Relaxed structures from a DFT study of these cases:
- interstitial F in NiSi (Pnma)
- a neutral Ni vacancy in NiSi (Pnma)
- F trapped at a vacancy of Ni in NiSi (Pnma)
- a neutral Si vacancy in NiSi (Pnma)
- F trapped at a vacancy of Si in NiSi (Pnma)
- F migration by the interstitial mechanism in NiSi (Pnma); on the way F takes a site of Si and pushes that atom out

They can include metastable forms, forms that only their symmetry keeps from distorting, and reference structures, such as a clean host or a free molecule. Many lattices were held, and may come from another functional. Learned potentials proposed many of the starting structures, and made any amorphous part.

A supercell (1 F, 48 Ni and 48 Si atoms), relaxed in r2SCAN:
97
Lattice="0 0 -11.1441 0 -10.0322 -5.572 -10.2128 0 -5.572" pbc="T T T"
Ni -10.176 -9.181 -21.24
Si -9.305 -9.185 -19.04
Si -9.296 -5.855 -19.038
Ni -7.722 -7.516 -18.428
Ni -5.153 -7.468 -17.721
Si -6.733 -9.187 -17.192
Si -6.769 -5.837 -17.166
Si -8.583 -7.53 -16.246
Si -3.462 -7.503 -16.21
Si -8.576 -4.195 -16.24
Si -8.591 -0.832 -16.247
Ni -5.062 -9.184 -15.669
Ni -10.16 -5.841 -15.664
Ni -10.176 -2.522 -15.667
Ni -10.152 -9.201 -15.649
Ni -5.085 -5.847 -15.648
Ni -7.626 -9.186 -14.988
Ni -2.52 -9.204 -14.977
Ni -7.623 -5.871 -14.975
Ni -2.508 -5.811 -14.962
Ni -7.647 -2.51 -14.98
Si -6.011 -7.532 -14.382
Si -0.928 -7.518 -14.398
Si -6.029 -0.813 -14.437
Si -6.059 -4.225 -14.345
Si -9.3 -9.201 -13.454
Si -9.278 -5.86 -13.455
Si -9.3 -2.5 -13.461
Si -4.177 -2.513 -13.482
Si -4.205 -9.227 -13.45
Si -4.201 -5.851 -13.45
Ni -7.697 -7.539 -12.877
Ni -2.599 -7.508 -12.886
Ni -7.722 -4.183 -12.859
Ni -2.582 -4.208 -12.866
Ni -7.688 -0.824 -12.884
Ni -2.598 -0.818 -12.876
Ni -5.137 -7.534 -12.196
Ni -0.033 -7.507 -12.204
Ni -5.155 -4.182 -12.192
Ni -0.038 -4.186 -12.19
Ni -5.137 -0.824 -12.226
Si -6.724 -9.213 -11.626
Si -1.585 -9.141 -11.646
Si -6.746 -5.862 -11.612
Si -1.634 -5.857 -11.598
Si -6.755 -2.497 -11.637
Si -1.638 -2.508 -11.633
Si -8.552 -7.535 -10.684
Si -3.442 -7.506 -10.672
Si -8.571 -4.19 -10.666
Si -3.46 -4.2 -10.695
Si -8.562 -0.829 -10.685
Si -3.471 -0.837 -10.695
Ni -5.07 -2.533 -10.153
Ni -10.148 -5.87 -10.087
Ni -5.072 -5.866 -10.092
Ni -10.142 -2.504 -10.075
Ni -5.188 -8.979 -10.013
Ni -7.65 -9.202 -9.413
Ni -7.625 -5.858 -9.409
Ni -2.503 -5.846 -9.4
Ni -7.631 -2.511 -9.427
Ni -2.497 -2.516 -9.446
Ni -2.316 -8.968 -9.268
Si -6.048 -4.19 -8.855
Si -6.057 -0.846 -8.912
Si -0.892 -0.835 -8.85
Si -0.846 -7.451 -8.769
Si -0.906 -4.182 -8.827
Si -6.057 -7.457 -8.748
Si -4.207 -2.57 -8.02
Si -4.191 -5.843 -7.897
Si -9.298 -2.5 -7.882
Si -4.174 -9.101 -7.844
Ni -2.577 -0.849 -7.366
Ni -7.715 -4.191 -7.314
Ni -2.585 -4.19 -7.318
Ni -7.711 -0.83 -7.321
Ni -2.575 -7.458 -7.241
Ni -5.244 -0.964 -6.768
Ni -5.17 -4.174 -6.654
Ni -0.029 -7.518 -6.603
Ni -0.019 -4.206 -6.628
Ni -0.032 -0.812 -6.631
Si -1.493 -2.536 -6.104
Si -1.643 -9.178 -6.037
Si -1.618 -5.828 -6.004
Si -6.838 -2.519 -6.042
Si -3.555 -1.611 -5.507
Si -3.494 -4.256 -5.135
F -3.526 -0.246 -4.596
Ni -5.193 -2.625 -4.508
Ni -2.462 -2.694 -3.818
Si -0.855 -4.208 -3.228
Si -0.927 -0.851 -3.241
Ni -0.049 -0.831 -1.043

A supercell (1 F, 48 Ni and 48 Si atoms), relaxed in r2SCAN:
97
Lattice="0 0 -11.1441 0 -10.0322 -5.572 -10.2128 0 -5.572" pbc="T T T"
Ni -10.171 -9.19 -21.239
Si -9.306 -9.198 -19.036
Si -9.31 -5.849 -19.039
Ni -7.733 -7.51 -18.427
Ni -5.153 -7.501 -17.743
Si -6.76 -9.183 -17.186
Si -6.747 -5.837 -17.17
Si -8.569 -4.18 -16.252
Si -8.57 -0.838 -16.259
Si -8.589 -7.52 -16.242
Si -3.458 -7.499 -16.25
Ni -5.058 -9.154 -15.704
Ni -10.162 -5.843 -15.667
Ni -5.072 -5.838 -15.655
Ni -10.172 -2.513 -15.667
Ni -10.168 -9.196 -15.649
Ni -7.634 -9.171 -14.99
Ni -2.499 -9.181 -15.004
Ni -7.634 -5.855 -14.978
Ni -2.512 -5.835 -14.978
Ni -7.631 -2.498 -14.983
Si -6.021 -7.516 -14.399
Si -0.914 -7.515 -14.408
Si -6.062 -4.263 -14.312
Si -6.074 -0.833 -14.309
Si -4.177 -9.179 -13.517
Si -9.312 -5.862 -13.471
Si -4.197 -5.86 -13.452
Si -9.306 -2.511 -13.464
Si -9.29 -9.188 -13.449
Si -4.187 -2.528 -13.44
Ni -7.707 -7.503 -12.886
Ni -2.594 -7.492 -12.894
Ni -7.731 -4.197 -12.856
Ni -2.583 -4.208 -12.861
Ni -2.601 -0.836 -12.884
Ni -7.736 -0.839 -12.839
Ni -5.149 -7.556 -12.202
Ni -0.035 -7.505 -12.204
Ni -5.152 -4.201 -12.172
Ni -0.041 -4.183 -12.184
Ni -5.143 -0.834 -12.17
Si -1.603 -9.106 -11.66
Si -6.757 -9.169 -11.632
Si -6.745 -5.864 -11.597
Si -1.635 -5.852 -11.591
Si -6.758 -2.52 -11.612
Si -1.637 -2.51 -11.625
Si -8.568 -7.525 -10.68
Si -3.467 -7.524 -10.684
Si -8.587 -4.187 -10.669
Si -3.458 -4.206 -10.677
Si -8.589 -0.839 -10.655
Si -3.462 -0.837 -10.67
Ni -10.164 -5.862 -10.093
Ni -5.072 -5.87 -10.083
Ni -10.17 -2.514 -10.076
Ni -5.057 -2.549 -10.131
Ni -5.16 -8.967 -9.956
Ni -7.631 -9.208 -9.412
Ni -2.455 -9.102 -9.359
Ni -2.511 -5.865 -9.406
Ni -7.635 -5.846 -9.405
Ni -7.633 -2.528 -9.416
Ni -2.496 -2.518 -9.432
Si -6.086 -0.833 -9.002
Si -0.878 -7.494 -8.803
Si -6.022 -4.186 -8.831
Si -0.915 -4.186 -8.838
Si -0.898 -0.833 -8.844
Si -6.066 -7.436 -8.737
Si -4.186 -9.176 -7.867
Si -4.197 -5.846 -7.881
Si -9.29 -2.52 -7.874
Si -4.173 -2.532 -7.948
Ni -2.583 -7.498 -7.291
Ni -7.707 -4.2 -7.314
Ni -2.595 -4.215 -7.324
Ni -7.717 -0.838 -7.319
Ni -2.565 -0.84 -7.329
Ni -5.273 -0.842 -6.993
Ni -0.04 -7.52 -6.614
Ni -0.033 -4.203 -6.631
Ni -5.149 -4.147 -6.632
Ni -0.049 -0.835 -6.626
Si -1.637 -9.19 -6.052
Si -1.6 -2.602 -6.091
Si -6.759 -2.533 -6.057
Si -1.635 -5.851 -6.021
Si -3.471 -4.182 -5.114
F -4.488 -0.822 -5.145
Si -2.814 -0.841 -5.041
Ni -5.158 -2.731 -4.389
Ni -2.459 -2.607 -3.787
Si -0.877 -4.206 -3.227
Si -0.876 -0.836 -3.2
Ni -0.038 -0.834 -1.039

A supercell (1 F, 48 Ni and 48 Si atoms), relaxed in r2SCAN:
97
Lattice="0 0 -11.1441 0 -10.0322 -5.572 -10.2128 0 -5.572" pbc="T T T"
Ni -10.142 -9.168 -21.211
Si -9.289 -9.188 -19.029
Si -9.315 -5.848 -19.04
Ni -7.713 -7.51 -18.448
Ni -5.151 -7.556 -17.767
Si -6.745 -5.852 -17.19
Si -6.8 -9.145 -17.141
Si -8.567 -4.183 -16.252
Si -8.57 -0.833 -16.254
Si -8.578 -7.526 -16.245
Si -3.469 -7.486 -16.242
Ni -10.177 -9.213 -15.672
Ni -5.064 -5.813 -15.688
Ni -10.17 -2.509 -15.664
Ni -5.081 -9.128 -15.635
Ni -10.141 -5.877 -15.64
Ni -7.629 -9.18 -14.969
Ni -7.625 -5.852 -14.984
Ni -2.517 -5.783 -15.009
Ni -7.613 -2.504 -14.985
Ni -2.491 -9.109 -14.927
Si -6.029 -7.481 -14.385
Si -0.909 -7.476 -14.384
Si -6.072 -4.2 -14.391
Si -6.067 -0.812 -14.389
F -3.976 -2.507 -14.067
Si -9.319 -9.207 -13.47
Si -4.203 -9.141 -13.463
Si -9.287 -5.864 -13.458
Si -4.203 -5.832 -13.507
Si -9.293 -2.508 -13.467
Ni -7.712 -7.544 -12.876
Ni -2.589 -7.479 -12.865
Ni -7.71 -4.191 -12.857
Ni -7.708 -0.822 -12.858
Ni -2.549 -4.357 -12.759
Ni -2.549 -0.66 -12.756
Si -3.991 -2.508 -12.385
Ni -5.152 -7.486 -12.196
Ni -0.034 -7.526 -12.192
Ni -0.034 -4.178 -12.19
Ni -5.192 -4.342 -12.108
Ni -5.191 -0.672 -12.109
Si -6.743 -9.194 -11.617
Si -1.64 -9.19 -11.634
Si -6.801 -5.898 -11.572
Si -6.748 -2.505 -11.637
Si -1.618 -2.508 -11.648
Si -1.602 -5.915 -11.519
Si -3.47 -7.564 -10.668
Si -8.578 -7.526 -10.674
Si -8.574 -4.188 -10.668
Si -8.574 -0.833 -10.667
Si -3.467 -4.293 -10.571
Si -3.468 -0.724 -10.571
Ni -5.064 -9.236 -10.114
Ni -5.081 -5.923 -10.065
Ni -10.177 -5.838 -10.099
Ni -10.116 -2.51 -10.096
Ni -5.045 -2.51 -10.133
Ni -2.517 -9.261 -9.436
Ni -7.625 -9.195 -9.411
Ni -7.628 -5.867 -9.399
Ni -2.491 -5.938 -9.355
Ni -7.598 -2.508 -9.423
Ni -2.52 -2.506 -9.435
Si -6.02 -4.2 -8.862
Si -6.02 -0.815 -8.862
Si -6.029 -7.564 -8.811
Si -0.907 -7.566 -8.814
Si -0.897 -4.189 -8.848
Si -0.896 -0.82 -8.847
Si -4.2 -9.215 -7.932
Si -4.204 -5.909 -7.891
Si -9.285 -2.51 -7.898
Si -4.184 -2.509 -7.895
Ni -2.59 -4.216 -7.379
Ni -2.59 -0.803 -7.376
Ni -2.587 -7.568 -7.295
Ni -7.704 -4.203 -7.326
Ni -7.705 -0.815 -7.325
Ni -5.16 -4.203 -6.69
Ni -5.157 -0.81 -6.689
Ni -0.034 -7.52 -6.622
Ni -0.029 -4.193 -6.643
Ni -0.03 -0.822 -6.642
Si -1.577 -2.508 -6.181
Si -1.639 -5.856 -6.064
Si -6.783 -2.506 -6.115
Si -1.604 -9.129 -5.947
Si -3.459 -4.161 -5.226
Si -3.457 -0.861 -5.221
Ni -5.206 -2.508 -4.645
Ni -2.333 -2.515 -4.13
Si -0.922 -4.17 -3.234
Si -0.927 -0.845 -3.237
Ni -0.035 -0.84 -1.046

A supercell (1 F, 48 Ni and 48 Si atoms), relaxed in r2SCAN:
97
Lattice="0 0 -11.1441 0 -10.0322 -5.572 -10.2128 0 -5.572" pbc="T T T"
Ni -10.174 -9.206 -21.238
Si -9.298 -9.198 -19.027
Si -9.347 -5.866 -19.043
Ni -7.717 -7.485 -18.444
Ni -5.142 -7.495 -17.752
Si -6.765 -9.158 -17.198
Si -6.739 -5.853 -17.162
Si -8.608 -7.509 -16.269
Si -3.454 -7.513 -16.252
Si -8.578 -4.184 -16.261
Si -8.625 -0.835 -16.247
Ni -10.19 -9.214 -15.671
Ni -5.069 -9.151 -15.715
Ni -10.171 -5.85 -15.664
Ni -5.051 -5.845 -15.66
Ni -10.157 -2.506 -15.675
Ni -2.507 -9.201 -14.994
Ni -7.643 -9.125 -14.992
Ni -7.632 -5.863 -14.984
Ni -2.496 -5.851 -14.977
Ni -7.615 -2.542 -14.97
Si -5.999 -7.515 -14.389
Si -0.907 -7.53 -14.403
Si -6.029 -4.226 -14.347
Si -5.975 -0.844 -14.271
Si -9.317 -9.194 -13.469
Si -4.106 -9.076 -13.48
Si -9.329 -5.846 -13.475
Si -4.177 -5.825 -13.474
Si -9.287 -2.513 -13.471
Si -4.184 -2.527 -13.44
Ni -7.738 -7.456 -12.924
Ni -2.554 -7.474 -12.868
Ni -7.708 -4.2 -12.866
Ni -2.596 -4.177 -12.865
Ni -2.597 -0.838 -12.866
Ni -7.708 -0.842 -12.841
Ni -5.101 -7.477 -12.204
Ni -0.061 -7.534 -12.2
Ni -5.139 -4.192 -12.159
Ni -0.062 -4.183 -12.195
Ni -5.142 -0.833 -12.161
Si -1.666 -9.213 -11.611
Si -6.768 -8.9 -11.575
Si -6.747 -5.843 -11.589
Si -1.636 -5.829 -11.592
Si -6.739 -2.531 -11.593
Si -1.644 -2.506 -11.608
Si -8.61 -7.51 -10.661
Si -3.424 -7.53 -10.669
Si -8.597 -4.189 -10.69
Si -3.461 -4.181 -10.651
Si -8.594 -0.843 -10.658
Si -3.465 -0.838 -10.658
Ni -5.053 -5.864 -10.09
Ni -10.176 -5.844 -10.083
Ni -10.191 -2.499 -10.098
Ni -5.02 -9.048 -10.03
Ni -5.065 -2.502 -10.036
Ni -2.531 -9.262 -9.428
Ni -7.624 -9.156 -9.366
Ni -2.487 -5.86 -9.408
Ni -7.64 -5.837 -9.408
Ni -7.635 -2.583 -9.395
Ni -2.488 -2.511 -9.416
Si -6.257 -0.818 -9.09
Si -6.027 -7.47 -8.771
Si -0.928 -7.549 -8.837
Si -6.002 -4.198 -8.808
Si -0.89 -4.172 -8.834
Si -0.897 -0.839 -8.822
Si -4.181 -9.176 -7.864
Si -4.176 -5.863 -7.908
Si -9.329 -2.523 -7.891
Si -4.035 -2.621 -7.828
F -5.231 -0.411 -7.646
Ni -2.589 -7.518 -7.302
Ni -7.746 -4.269 -7.349
Ni -2.532 -4.263 -7.309
Ni -7.833 -0.86 -7.345
Ni -2.564 -0.847 -7.306
Ni -0.054 -7.526 -6.629
Ni -5.103 -4.203 -6.628
Ni -0.043 -4.176 -6.628
Ni -0.046 -0.844 -6.63
Si -6.733 -2.713 -6.139
Si -1.654 -2.514 -6.052
Si -1.644 -9.191 -6.043
Si -1.62 -5.878 -6.017
Ni -6.38 -0.819 -5.252
Si -3.687 -0.845 -5.234
Si -3.427 -4.18 -5.099
Ni -5.038 -2.65 -4.462
Ni -2.538 -2.44 -3.87
Si -0.94 -4.148 -3.258
Si -0.931 -0.838 -3.256
Ni -0.077 -0.834 -1.062

A supercell (1 F, 47 Ni and 48 Si atoms), relaxed in r2SCAN:
96
Lattice="0 0 -11.1441 0 -10.0322 -5.572 -10.2128 0 -5.572" pbc="T T T"
Ni -10.181 -9.172 -21.218
Si -9.303 -9.189 -19.036
Si -9.309 -5.834 -19.027
Ni -7.705 -7.51 -18.45
Ni -5.147 -7.524 -17.764
Si -6.747 -9.188 -17.193
Si -1.693 -9.175 -17.125
Si -6.728 -5.881 -17.15
Si -8.572 -7.52 -16.257
Si -3.463 -7.521 -16.243
Si -8.567 -4.175 -16.246
Ni -10.176 -9.168 -15.707
Ni -5.062 -9.199 -15.666
Ni -10.168 -5.853 -15.655
Ni -5.058 -5.853 -15.653
Ni -10.185 -2.539 -15.645
Ni -7.617 -9.205 -15
Ni -2.512 -9.19 -14.956
Ni -7.622 -5.856 -14.974
Ni -2.515 -5.839 -14.979
Ni -7.643 -2.475 -15.01
Si -6.011 -7.527 -14.399
Si -0.912 -7.5 -14.38
Si -6.039 -4.166 -14.398
Si -6.043 -0.837 -14.414
Si -4.189 -9.19 -13.453
Si -9.196 -9.125 -13.458
Si -4.203 -5.848 -13.464
Si -9.301 -2.513 -13.464
Si -4.233 -2.521 -13.466
Si -9.31 -5.858 -13.448
Ni -7.668 -7.471 -12.867
Ni -2.597 -7.494 -12.883
Ni -7.709 -4.19 -12.873
Ni -2.61 -4.19 -12.881
Ni -7.71 -0.834 -12.883
Ni -2.711 -0.833 -12.873
Ni -5.158 -7.518 -12.199
Ni -0.04 -7.511 -12.198
Ni -5.155 -4.183 -12.189
Ni -0.041 -4.111 -12.185
Ni -5.181 -0.832 -12.206
Si -6.757 -9.197 -11.613
Si -1.65 -9.174 -11.639
Si -6.744 -5.831 -11.583
Si -1.62 -5.832 -11.612
Si -6.745 -2.508 -11.621
Si -1.651 -2.477 -11.623
Si -8.575 -7.54 -10.666
Si -3.482 -7.505 -10.704
Si -8.573 -4.178 -10.664
Si -3.449 -4.181 -10.687
Si -8.579 -0.838 -10.682
Si -3.462 -0.836 -10.686
Ni -5.074 -9.202 -10.101
Ni -5.057 -5.851 -10.09
Ni -10.169 -5.849 -10.084
Ni -5.048 -2.509 -10.102
Ni -10.17 -2.495 -10.045
Ni -7.638 -9.227 -9.427
Ni -2.537 -9.138 -9.421
Ni -7.614 -5.859 -9.406
Ni -2.509 -5.867 -9.412
Ni -7.593 -2.507 -9.429
Ni -2.503 -2.511 -9.413
Si -0.911 -0.839 -8.851
Si -6.031 -7.533 -8.83
Si -0.892 -7.537 -8.807
Si -5.992 -4.178 -8.833
Si -0.913 -4.199 -8.806
Si -5.988 -0.838 -8.836
Si -4.23 -9.187 -7.906
Si -4.189 -5.867 -7.897
Si -4.18 -2.523 -7.894
Si -9.122 -2.606 -7.835
Ni -2.599 -7.527 -7.309
Ni -7.641 -4.269 -7.306
Ni -2.591 -4.199 -7.302
Ni -7.643 -0.843 -7.311
Ni -2.588 -0.844 -7.303
Ni -0.034 -7.567 -6.617
Ni -5.138 -4.195 -6.627
Ni -0.037 -4.176 -6.607
Ni -5.143 -0.843 -6.636
Ni -0.045 -0.834 -6.634
Si -6.746 -2.526 -6.053
Si -1.626 -5.865 -6.035
Si -1.629 -2.518 -6.037
Si -8.697 -0.844 -5.221
Si -3.472 -4.195 -5.119
Si -3.482 -0.841 -5.106
Ni -5.075 -2.509 -4.525
Ni -2.531 -2.561 -3.827
Si -1.139 -0.818 -3.508
Si -0.903 -4.173 -3.227
F -0.123 -0.474 -2.037

A supercell (1 F, 47 Ni and 48 Si atoms), relaxed in r2SCAN:
96
Lattice="0 0 -11.1441 0 -10.0322 -5.572 -10.2128 0 -5.572" pbc="T T T"
Si -9.301 -9.206 -19.016
Si -9.304 -5.831 -19.009
Ni -7.71 -7.519 -18.436
Ni -5.159 -7.514 -17.768
Si -6.737 -9.191 -17.185
Si -6.755 -5.852 -17.176
F -9.849 -0.811 -16.702
Si -3.466 -7.507 -16.265
Si -8.57 -4.176 -16.273
Si -8.585 -7.529 -16.221
Ni -10.17 -9.216 -15.655
Ni -5.041 -9.181 -15.678
Ni -5.07 -5.851 -15.667
Ni -10.169 -5.816 -15.657
Ni -0.037 -9.017 -15.557
Ni -7.602 -9.195 -14.988
Ni -2.504 -9.193 -14.991
Ni -2.523 -5.852 -14.979
Ni -7.625 -5.843 -14.982
Ni -7.626 -2.523 -14.985
Si -6.016 -7.521 -14.404
Si -6.024 -4.182 -14.383
Si -6.007 -0.835 -14.371
Si -0.94 -7.459 -14.318
Si -9.285 -9.312 -13.465
Si -4.173 -9.186 -13.468
Si -4.213 -5.859 -13.475
Si -4.196 -2.524 -13.453
Si -9.304 -5.877 -13.435
Si -9.302 -2.503 -13.443
Ni -7.696 -7.51 -12.893
Ni -7.709 -4.189 -12.861
Ni -2.607 -4.233 -12.906
Ni -7.696 -0.838 -12.875
Ni -2.608 -0.836 -12.856
Ni -2.602 -7.509 -12.842
Ni -5.138 -7.515 -12.196
Ni -0.04 -7.526 -12.17
Ni -5.161 -4.191 -12.194
Ni -0.033 -4.08 -12.227
Ni -5.133 -0.835 -12.191
Si -6.708 -9.153 -11.654
Si -1.676 -2.562 -11.654
Si -1.645 -9.199 -11.585
Si -6.756 -5.853 -11.6
Si -1.613 -5.833 -11.602
Si -6.736 -2.509 -11.612
Si -8.571 -7.535 -10.698
Si -3.472 -7.534 -10.654
Si -3.466 -4.196 -10.699
Si -8.556 -0.837 -10.68
Si -3.433 -0.841 -10.687
Si -8.582 -4.176 -10.644
Ni -5.072 -9.199 -10.083
Ni -10.168 -5.89 -10.084
Ni -5.068 -5.855 -10.096
Ni -10.168 -2.49 -10.081
Ni -5.042 -2.524 -10.106
Ni -0.031 -2.689 -9.986
Ni -7.623 -9.187 -9.411
Ni -2.51 -9.199 -9.389
Ni -7.626 -5.863 -9.41
Ni -2.524 -5.847 -9.408
Ni -7.6 -2.502 -9.414
Ni -2.503 -2.518 -9.418
Si -5.952 -0.833 -8.874
Si -6.024 -7.52 -8.816
Si -0.906 -7.514 -8.848
Si -6.02 -4.181 -8.835
Si -0.939 -0.839 -8.756
Si -0.937 -4.246 -8.743
Si -4.195 -9.184 -7.885
Si -4.218 -5.849 -7.906
Si -4.175 -2.527 -7.897
Si -9.282 -2.392 -7.889
Ni -7.593 -0.836 -7.359
Ni -2.607 -7.465 -7.333
Ni -7.696 -4.198 -7.323
Ni -2.603 -4.201 -7.269
Ni -2.614 -0.842 -7.278
Ni -0.036 -7.622 -6.654
Ni -5.138 -4.191 -6.622
Ni -0.037 -4.18 -6.595
Ni -5.121 -0.837 -6.641
Ni -0.045 -0.835 -6.589
Si -1.687 -9.136 -6.081
Si -6.709 -2.553 -6.086
Si -1.612 -5.869 -6.026
Si -1.642 -2.508 -6.009
Si -8.223 -0.838 -5.166
Si -3.472 -4.173 -5.08
Si -3.47 -0.839 -5.081
Ni -5.075 -2.51 -4.509
Ni -2.51 -2.502 -3.815
Si -0.905 -4.186 -3.276
Si -0.884 -0.835 -3.131

A supercell (1 F, 48 Ni and 47 Si atoms), relaxed in r2SCAN:
96
Lattice="0 0 -11.1441 0 -10.0322 -5.572 -10.2128 0 -5.572" pbc="T T T"
Ni -10.16 -9.171 -21.195
Si -9.296 -5.821 -19.06
Si -9.301 -9.175 -19.012
Ni -7.7 -7.513 -18.447
Ni -5.15 -7.519 -17.761
Si -6.75 -9.199 -17.183
Si -6.744 -5.835 -17.19
Si -8.572 -7.518 -16.258
Si -3.461 -7.526 -16.248
Si -8.572 -4.191 -16.247
Si -8.567 -0.839 -16.206
Ni -5.069 -9.195 -15.664
Ni -10.107 -9.142 -15.716
Ni -10.171 -5.881 -15.667
Ni -5.068 -5.852 -15.662
Ni -10.16 -2.541 -15.623
Ni -7.622 -9.2 -14.985
Ni -2.503 -9.182 -14.97
Ni -7.609 -5.857 -14.986
Ni -2.514 -5.839 -14.986
Ni -7.621 -2.522 -14.965
Si -6.029 -7.529 -14.395
Si -0.909 -7.493 -14.396
Si -6.012 -4.175 -14.393
Si -6.039 -0.832 -14.376
Si -9.356 -9.245 -13.492
Si -4.192 -9.195 -13.467
Si -9.294 -5.885 -13.484
Si -4.184 -5.846 -13.467
Si -4.192 -2.512 -13.46
Si -9.301 -2.528 -13.439
Ni -7.715 -7.559 -12.877
Ni -2.592 -7.52 -12.883
Ni -7.698 -4.192 -12.879
Ni -2.588 -4.147 -12.873
Ni -7.717 -0.837 -12.87
Ni -2.599 -0.835 -12.72
Ni -5.155 -7.519 -12.203
Ni -0.034 -7.468 -12.224
Ni -5.148 -4.189 -12.192
Ni -0.032 -4.182 -12.19
Ni -5.151 -0.837 -12.195
Si -6.757 -9.202 -11.6
Si -1.61 -9.19 -11.625
Si -6.752 -5.865 -11.617
Si -1.644 -5.839 -11.615
Si -6.75 -2.503 -11.613
Si -1.599 -2.506 -11.583
Si -8.576 -7.518 -10.676
Si -3.48 -7.51 -10.699
Si -8.568 -4.193 -10.692
Si -3.461 -4.184 -10.673
Si -8.604 -0.838 -10.66
Si -3.472 -0.836 -10.643
Ni -10.099 -2.57 -10.15
Ni -5.074 -9.216 -10.087
Ni -5.071 -5.855 -10.087
Ni -10.174 -5.824 -10.095
Ni -5.069 -2.515 -10.094
Ni -2.547 -9.119 -9.495
Ni -7.622 -9.18 -9.393
Ni -2.515 -5.868 -9.412
Ni -7.608 -5.847 -9.413
Ni -7.622 -2.506 -9.414
Ni -2.504 -2.519 -9.4
Si -0.907 -7.572 -8.83
Si -6.014 -7.528 -8.814
Si -6.03 -4.173 -8.821
Si -0.91 -4.214 -8.823
Si -6.034 -0.837 -8.829
Si -0.897 -0.838 -8.828
Si -4.195 -9.195 -7.889
Si -4.187 -5.862 -7.89
Si -9.362 -2.461 -7.924
Si -4.194 -2.509 -7.899
Ni -2.588 -7.56 -7.302
Ni -2.594 -4.183 -7.311
Ni -7.715 -4.146 -7.304
Ni -7.72 -0.837 -7.298
Ni -2.589 -0.84 -7.332
Ni -0.036 -4.232 -6.654
Ni -0.034 -7.525 -6.619
Ni -5.153 -4.177 -6.629
Ni -5.166 -0.833 -6.641
Ni -0.044 -0.834 -6.62
Ni -10.203 -0.837 -6.536
Si -1.602 -9.198 -6.008
Si -1.643 -5.865 -6.046
Si -6.754 -2.497 -6.026
Si -1.609 -2.514 -6.049
Si -3.479 -0.835 -5.159
Si -3.481 -4.194 -5.125
Ni -5.073 -2.483 -4.513
Ni -2.547 -2.582 -3.921
Si -0.908 -4.13 -3.259
F -1.531 -0.831 -3.278
